Relaxed crystal structures

IrSb2 (Pa-3), relaxed in r2SCAN:
{"group": "Pa-3", "cell": {"a": 6.448}, "sites": [["Ir", "4a", 0, 0, 0], ["Sb", "8c", 0.3723, 0.3723, 0.3723]]}

FeB2 (Pnma), relaxed in r2SCANh:
{"group": "Pnma", "cell": {"a": 4.762, "b": 4.762, "c": 3.694}, "sites": [["Fe", "4c", 0.0194, 0.25, 0.1253], ["B", "8d", 0.1614, 0.0684, 0.6082]]}

Bi4Te3 (R-3m), relaxed in r2SCAN:
{"group": "R-3m", "cell": {"a": 4.469, "c": 43.378}, "sites": [["Bi", "6c", 0, 0, 0.1477], ["Bi", "6c", 0, 0, 0.2869], ["Te", "3a", 0, 0, 0], ["Te", "6c", 0, 0, 0.4189]]}
